Relaxed structures: ScTa on amorphous HfO2

The learned potential PET-MAD made the oxide and the electrode by melting and quenching. DFT then relaxed the atoms toward forces of 0.1 eV/Å.

A periodic stack of oxide and electrode (Hf42O84Sc28Ta28), relaxed in r2SCAN:
182
Lattice="10.5 0 0 0 10.5 0 0 0 25.2237" pbc="T T T"
O 6.683 0.682 0.009
O 3.875 3.61 0.05
Hf 2.396 7.56 0.123
Hf 2.539 2.027 0.22
Hf 6.146 2.871 0.645
O 3.952 6.259 0.55
O 8.201 3.446 0.773
O 10.055 5.487 0.808
Hf 4.999 10.214 0.851
Hf 5.803 6.545 1.087
O 9.023 8.351 1.25
O 1 8.634 1.236
O 6.417 8.716 1.156
O 3.576 8.828 1.215
O 4.541 1.693 1.437
O 1.801 6.183 1.553
O 2.027 0.657 1.657
O 1.687 3.323 1.702
Hf 10.178 10.204 1.729
Hf 3.215 4.756 1.913
O 7.674 5.979 2.01
Hf 10.093 3.762 2.103
O 5.363 4.581 2.133
Hf 10.485 6.953 2.272
O 10.061 1.698 2.362
O 6.68 2.344 2.674
O 8.356 10.31 2.74
Hf 7.552 8.385 2.915
O 4.854 10.183 2.869
O 5.687 7.218 2.994
Hf 2.708 9.431 3.065
Hf 1.496 1.836 3.446
O 0.04 5.319 3.46
Hf 4.941 1.591 3.559
O 3.355 3.011 3.607
Hf 6.861 4.616 3.557
O 0.724 10.222 3.613
O 8.646 3.638 3.71
O 3.315 5.586 3.747
O 1.34 7.84 3.683
O 9.281 7.832 3.812
Hf 8.273 1.521 3.971
O 3.089 0.589 4.333
O 6.74 8.948 4.625
O 3.521 8.385 4.697
O 5.614 3.523 4.872
O 6.516 1.098 4.962
O 6.885 5.984 5.001
Hf 5.329 7.464 4.951
Hf 10.472 3.921 5.136
Hf 2.231 6.739 5.103
Hf 10.317 9.006 5.207
O 9.015 0.158 5.363
O 1.063 2.083 5.436
Hf 3.751 4.237 5.354
O 1.736 4.827 5.892
O 4.124 6.164 6.086
O 9.279 5.227 6.223
O 0.777 7.442 6.325
Hf 7.006 9.972 6.433
Hf 2.805 0.733 6.469
O 1.075 10.051 6.501
O 3.584 2.638 6.588
O 8.769 8.545 6.618
Sc 5.697 2.239 6.716
O 4.987 0.19 6.838
Hf 7.933 6.692 6.799
O 6.113 7.894 6.8
Sc 10.097 1.353 6.862
Sc 8.346 3.817 7.561
Sc 2.013 8.462 7.831
Sc 0.31 5.74 7.853
Sc 4.981 6.62 8.082
Sc 2.433 3.175 8.398
Sc 9.344 8.832 8.638
Sc 4.576 10.162 8.834
Ta 1.491 0.412 9.044
Sc 7.473 1.201 9.362
Sc 6.048 4.168 9.664
Ta 8.454 6.134 9.653
Ta 9.812 2.886 9.798
Ta 0.961 7.638 10.305
Ta 3.786 7.861 10.323
Ta 3.112 5.306 10.36
Ta 7.144 8.838 10.388
Sc 4.262 2.178 10.9
Sc 9.719 0.011 11.003
Ta 0.377 5.022 10.997
Ta 1.598 2.236 11.068
Ta 2.266 9.966 11.378
Ta 6.169 6.691 11.574
Ta 8.122 4.566 11.895
Ta 9.205 7.481 11.947
Sc 4.961 9.635 12.201
Sc 7.09 1.543 12.662
Sc 2.491 7.037 12.728
Sc 10.104 2.446 12.941
Ta 2.169 4.245 13.072
Ta 7.551 9.129 13.35
Sc 5.271 4.437 13.439
Sc 0.46 9.829 13.507
Sc 3.093 1.671 13.804
Ta 10.367 5.489 13.951
Ta 7.568 6.349 14.167
Ta 3.068 9.39 14.508
Ta 8.24 3.673 14.634
Ta 4.933 7.313 14.619
Ta 5.523 10.364 15.028
Ta 9.5 8.341 15.087
Ta 8.506 0.694 15.325
Ta 1.585 7.481 15.49
Ta 0.571 3.243 15.563
Ta 6.268 2.452 15.75
Sc 3.098 4.967 15.873
Sc 1.095 0.106 16.329
Ta 7.062 8.128 16.295
Ta 6.347 5.225 16.587
Sc 9.643 5.935 16.758
Sc 3.729 1.968 16.884
Sc 4.123 8.473 17.148
Sc 8.591 2.968 17.492
Sc 6.457 0.26 17.636
O 8.168 4.946 17.817
Sc 9.391 8.937 18.026
O 1.932 0.712 18.226
Hf 0.973 2.589 18.307
O 7.121 8.665 18.519
O 9.825 7.049 18.73
O 4.641 9.746 18.902
O 5.949 5.366 19.005
Hf 7.613 6.574 18.997
O 3.872 2.334 19.108
O 9.683 2.246 19.178
O 1.493 4.224 19.309
Hf 5.647 3.453 19.359
O 6.755 0.805 19.569
Hf 3.196 0.416 19.75
O 9.229 9.91 19.888
Hf 0.493 5.917 20.081
Hf 6.206 9.432 20.312
O 7.345 3.117 20.425
O 8.983 5.482 20.414
Hf 8.497 1.261 20.491
O 2.533 5.901 20.856
Hf 2.616 3.67 20.975
O 7.516 7.832 20.951
O 2.587 9.36 21.024
O 4.632 3.841 21.235
O 2.335 1.611 21.284
O 0.495 7.506 21.34
O 4.973 8.078 21.327
O 4.691 0.35 21.616
Hf 9.504 8.775 21.573
O 0.524 4.354 21.655
Hf 8.388 4.257 21.777
O 7.417 0.014 21.888
Hf 3.043 7.467 21.947
O 9.024 2.313 22.295
O 10.393 10.397 22.3
O 6.789 5.274 22.433
Hf 2.83 0.041 22.707
Hf 6.389 7.313 22.676
O 2.759 3.94 23.006
O 4.531 6.391 23.095
Hf 5.967 0.685 23.165
Hf 4.811 4.378 23.301
O 8.602 8.28 23.279
O 9.302 4.973 23.507
Hf 0.866 4.704 23.569
O 2.81 8.732 23.609
Hf 10.173 1.31 23.656
O 5.984 2.657 23.661
O 1.737 6.45 23.763
O 6.027 9.158 23.782
O 1.597 0.851 24.053
O 4.078 0.647 24.308
O 0.61 2.975 24.627
O 7.12 7.005 24.735
Hf 7.858 9.136 24.901
O 6.19 4.78 25.023
O 9.391 0.152 25.061
Hf 8.254 5.291 25.159

A periodic stack of oxide and electrode (Hf42O84Sc28Ta28), relaxed in r2SCAN:
182
Lattice="10.5 0 0 0 10.5 0 0 0 25.5081" pbc="T T T"
O 2.951 4.541 0.123
Hf 0.878 4.075 0.241
O 0.781 9.13 0.278
O 7.327 9.245 0.331
Hf 1.206 0.6 0.368
O 9.354 0.675 0.44
Hf 7.719 3.893 0.515
Hf 4.655 5.758 0.589
O 3.009 7.426 0.615
O 9.347 7.649 0.82
O 7.016 5.669 0.947
O 5.442 1.241 1.035
Hf 3.834 2.832 1.128
Hf 0.923 7.329 1.197
O 9.681 3.509 1.467
Hf 7.451 7.569 1.489
O 5.398 7.386 1.7
O 2.619 10.258 1.727
Hf 4.168 8.992 1.762
O 1.853 3.203 1.96
O 7.382 2.651 2.067
O 4.517 4.616 2.228
Hf 9.239 1.673 2.272
O 0.575 0.866 2.36
O 0.531 5.702 2.644
Hf 6.122 1.372 3.044
O 0.524 8.227 2.995
O 7.987 0.339 3.132
O 4.32 2.308 3.133
O 5.293 9.965 3.088
O 7.983 7.961 3.372
Hf 1.54 9.934 3.505
O 3.235 8.422 3.638
Hf 1.001 3.921 3.761
O 8.188 5.542 4.036
O 9.586 2.614 4.149
Hf 4.611 4.114 4.159
Hf 9.997 6.813 4.167
O 2.667 4.917 4.319
O 6.467 3.268 4.641
O 10.33 10.172 4.658
O 5.098 6.023 4.79
Hf 8.011 9.698 4.824
O 2.791 0.222 4.867
O 6.277 0.644 5.064
Hf 3.029 6.818 5.062
Hf 4.578 9.712 5.104
O 1.451 2.513 5.233
O 10.372 5.005 5.232
Hf 6.997 6.726 5.159
Hf 8.375 3.906 5.379
O 6.371 8.624 5.411
O 1.062 7.323 5.488
O 8.925 7.897 5.655
Hf 10.337 1.395 5.787
O 4.062 3.17 5.959
O 3.855 8.232 6.244
O 8.734 0.125 6.498
Hf 5.763 2.124 6.476
O 7.596 5.418 6.557
Hf 2.726 1.597 6.711
O 4.478 0.424 6.825
Sc 10.4 8.993 6.9
O 9.474 2.839 6.959
O 1.061 0.294 7.069
Sc 0.788 6 7.24
Sc 3.76 4.529 7.654
Sc 8.079 1.368 8.049
Sc 3.415 7.57 8.147
Sc 7.412 4.527 8.419
Sc 0.177 3.157 8.687
Ta 4.329 0.237 8.925
Ta 1.681 0.031 9.208
Sc 7.897 7.485 9.319
Ta 5.616 2.657 9.532
Ta 2.898 2.679 9.637
Ta 0.573 7.778 9.642
Ta 2.134 5.366 10.133
Ta 4.918 5.522 10.086
Ta 9.466 10.158 10.084
Sc 6.6 10.336 10.645
Ta 8.209 2.429 10.717
Ta 9.824 5.34 10.722
Ta 3.248 8.404 10.831
Ta 0.453 1.899 11.248
Ta 7.216 5.135 11.439
Sc 3.383 0.797 11.74
Ta 9.089 7.975 11.765
Ta 0.934 9.696 11.977
Sc 6.009 7.712 12.292
Ta 1.191 6.716 12.367
Sc 5.822 2.741 12.489
Sc 8.678 0.195 12.842
Ta 9.102 3.565 13.002
Sc 1.751 3.716 13.084
Sc 4.07 5.46 13.053
Ta 3.001 8.427 13.544
Sc 8.946 6.24 13.896
Sc 5.423 10.325 14.231
Ta 0.123 1.711 14.256
Ta 0.35 8.428 14.383
Ta 6.57 4.844 14.604
Sc 2.697 0.554 14.784
Ta 4.697 2.915 15.062
Ta 5.043 7.393 15.107
Sc 7.801 8.858 15.239
Ta 1.645 5.86 15.326
Sc 7.717 1.773 15.472
Ta 9.763 4.075 15.677
Sc 2 3.002 16.41
Sc 0.19 0.053 16.581
Ta 4.18 5.362 16.585
Sc 2.465 8.386 16.57
Ta 6.948 6.441 16.789
Sc 9.99 7.101 16.913
Ta 4.803 1.088 17.065
Sc 6.702 3.696 17.445
Sc 5.393 8.666 17.749
Sc 7.832 10.396 18.101
Sc 9.92 2.494 18.342
Hf 1.597 5.277 18.441
O 3.626 5.397 18.599
O 4.11 2.055 18.734
O 1.501 3.115 18.669
O 0.473 0.638 18.761
O 0.049 6.732 18.846
Hf 5.433 5.926 19.396
Hf 0.465 9.139 19.388
Hf 2.381 1.355 19.514
O 6.377 3.692 19.518
O 8.847 9.049 19.496
O 4.822 7.92 19.639
O 7.88 1.054 19.771
Hf 5.784 1.586 19.937
O 9.485 3.723 19.884
Hf 8.905 7.019 20.215
O 2.163 9.672 20.502
O 1.845 5.035 20.683
O 7.149 5.917 20.678
Hf 4.295 9.385 20.873
O 0.182 7.857 21.007
O 6.082 10.29 21.026
O 3.905 1.057 21.055
Hf 7.767 3.935 21.08
Hf 8.122 10.086 21.288
Hf 0.402 3.749 21.426
O 10.122 10.345 21.412
O 1.629 2.111 21.506
O 4.662 5.812 21.485
O 7.765 8.115 21.629
O 6.531 2.441 21.738
O 9.414 5.477 21.741
O 9.24 2.755 22.265
Hf 2.893 5.394 22.323
Hf 0.89 9.165 22.402
O 5.05 8.409 22.544
Hf 6.413 6.747 22.562
O 3.775 3.491 22.921
O 6.88 4.693 22.89
O 2.349 7.278 22.885
Hf 3.067 1.514 22.956
O 2.78 9.929 23.142
O 1.048 4.586 23.166
Hf 5.714 3.182 23.437
O 8.055 10.478 23.523
O 5.032 1.199 23.607
O 10.184 8.02 23.588
Hf 9.625 6.011 23.691
O 0.202 0.102 23.908
Hf 9.29 1.756 23.941
O 7.848 6.878 23.996
Hf 3.718 8.214 24.033
O 4.869 6.485 24.189
O 9.166 4.233 24.645
O 7.352 2.242 24.667
O 0.539 2.357 24.821
Hf 9.283 9.229 24.939
Hf 6.237 0.312 24.953
O 2.897 1.619 25.177
O 0.525 5.992 25.293
O 4.703 9.462 25.317
O 5.457 3.825 25.442

A periodic stack of oxide and electrode (Hf42O84Sc28Ta28), relaxed in r2SCAN:
182
Lattice="10.5 0 0 0 10.5 0 0 0 25.1816" pbc="T T T"
Hf 2.944 3.961 0.013
Hf 3.364 8.824 0.074
Hf 8.352 9.183 0.234
Hf 5.625 6.337 0.466
O 2.034 10.445 0.454
O 9.977 8.008 0.583
O 1.338 2.456 1.046
O 4.556 10.322 0.954
O 7.01 0.009 1.129
O 4.083 2.43 1.173
O 7.138 5.087 1.183
O 1.634 5.181 1.196
O 6.899 7.939 1.163
O 1.898 7.752 1.313
O 6.685 2.359 1.471
O 9.507 4.267 1.567
O 4.192 5.037 1.627
O 4.385 7.663 1.628
O 9.269 10.087 1.982
Hf 2.927 0.723 2.166
Hf 8.094 1.251 2.542
Hf 0.107 8.562 2.541
Hf 5.859 9.241 2.459
Hf 0.658 3.543 2.599
Hf 5.502 3.616 2.58
Hf 2.869 6.438 2.618
O 1.377 10.137 2.938
Hf 8.159 5.322 3.096
O 9.052 7.195 3.102
O 9.937 1.978 3.322
O 6.039 5.426 3.283
O 4.072 9.928 3.381
O 2.106 2.015 3.529
O 7.623 3.308 3.562
O 6.878 0.311 3.738
O 2.106 4.664 3.728
O 1.254 7.169 3.74
O 6.414 8.193 4.097
O 4.588 2.993 4.168
O 9.971 4.641 4.173
O 3.871 7.037 4.305
O 9.965 9.297 4.433
Hf 0.626 0.515 4.656
O 7.695 6.056 5.05
Hf 8.441 8.025 4.98
Hf 2.79 3.171 5.093
Hf 5.666 6.301 5.066
Hf 9.076 2.972 5.249
Hf 0.785 5.917 5.269
Hf 3.866 8.938 5.271
O 2.333 10.293 5.545
O 0.814 2.419 5.588
O 9.138 0.992 5.676
Hf 6.938 0.76 5.854
O 5.12 10.28 6.001
O 9.866 7.067 6.108
O 1.976 4.637 6.315
O 7.314 2.852 6.357
O 5.113 4.919 6.427
O 7.8 9.406 6.374
O 5.41 7.61 6.606
O 3.398 2.467 6.968
Hf 5.413 3.068 7.319
Sc 3.213 0.412 7.389
Sc 9.33 0.093 7.62
Sc 0.726 3.003 7.587
Sc 6.072 9.219 7.748
Sc 10.105 6.824 8.133
Sc 2.537 5.262 8.18
Sc 5.569 6.114 8.174
Sc 8.334 3.48 8.388
Sc 2.663 8.027 8.892
Sc 6.617 1.099 9.608
Ta 1.264 10.285 9.717
Sc 2.937 2.565 9.802
Ta 5.914 3.927 10.012
Ta 0.268 4.489 10.123
Sc 8.739 9.181 10.129
Ta 10.196 1.659 10.404
Ta 8.208 5.934 10.365
Ta 3.95 10.373 10.37
Sc 5.686 8.028 10.748
Ta 0.233 7.102 11.057
Sc 3.614 5.497 11.217
Ta 8.142 3.065 11.443
Ta 2.148 0.954 12.2
Sc 2.506 8.438 12.182
Sc 4.822 2.426 12.266
Ta 6.608 5.284 12.425
Ta 10.234 9.808 12.386
Ta 1.616 3.606 12.486
Sc 7.327 0.317 12.832
Ta 9.534 5.132 12.801
Sc 8.032 7.868 12.854
Ta 5.049 7.294 13.487
Ta 4.343 10.201 13.663
Sc 10.152 1.814 13.757
Ta 0.197 7.42 14.002
Ta 2.432 5.688 14.072
Ta 4.999 4.304 14.453
Ta 2.776 2.228 14.713
Ta 7.767 3.288 14.657
Ta 1.334 10.046 14.916
Ta 7.996 5.985 14.987
Ta 9.166 9.693 15.032
Ta 5.732 1.503 15.061
Ta 0.268 4.309 15.07
Ta 3.188 8.139 15.08
Ta 6.348 9.102 15.345
Ta 5.552 6.398 16.077
Sc 0.894 6.555 16.628
Sc 0.543 1.739 16.777
Sc 3.977 0.058 16.867
Sc 2.904 4.232 16.873
Sc 7.8 0.866 17.025
Sc 5.976 3.695 17.155
Sc 8.521 7.796 17.262
Sc 8.987 4.375 17.429
Sc 3.591 7.328 17.743
Hf 0.887 9.395 17.988
O 10.442 7.473 18.224
O 2.905 9.158 18.511
O 9.315 2.879 18.841
O 4.495 0.667 18.861
O 1.018 0.989 18.853
O 3.218 3.616 18.909
O 7.328 7.925 18.919
O 7.717 0.659 19.174
O 6.612 3.69 19.179
O 8.742 5.538 19.2
Hf 6.434 6.181 19.322
O 9.77 9.616 19.358
Hf 2.819 1.736 19.514
O 4.574 7.077 19.62
Hf 9.704 1.11 19.82
Hf 6.056 1.705 19.857
Hf 3.251 5.261 20.013
Hf 4.359 9.238 19.973
Hf 0.06 6.554 20.1
Hf 7.979 9.177 20.396
Hf 8.379 3.908 20.467
O 1.432 5.132 20.808
O 1.344 7.919 20.82
O 5.995 10.147 20.863
O 2.907 10.481 20.883
O 4.407 2.087 20.988
O 1.873 2.506 21.243
O 9.226 7.674 21.171
O 7.027 5.287 21.293
O 9.673 2.526 21.44
O 4.427 4.842 21.518
O 6.731 7.84 21.53
O 8.758 0.163 21.572
O 7.039 2.591 21.586
O 9.615 5.116 21.707
O 4.045 8.376 21.777
Hf 2.166 8.997 22.198
Hf 0.736 3.808 22.344
Hf 3.241 1.414 22.532
Hf 8.143 6.614 22.541
Hf 5.712 4.104 22.794
Hf 5.779 9.04 22.887
O 1.349 0.254 22.979
Hf 8.368 1.546 22.995
O 3.899 10.16 23.534
O 6.657 0.294 23.649
O 4.691 2.41 23.639
O 7.716 8.277 23.727
O 2.078 2.581 23.799
O 1.596 5.035 23.813
O 9.867 2.921 23.944
O 6.936 5.479 23.861
O 1.943 7.927 23.929
O 7.217 2.867 24.203
O 9.494 5.921 24.216
O 4.96 7.835 24.323
O 4.529 4.921 24.368
O 9.339 0.384 24.48
Hf 0.728 1.182 24.662
Hf 8.476 4.338 24.98
Hf 0.816 6.572 24.977
Hf 5.694 1.375 25.167
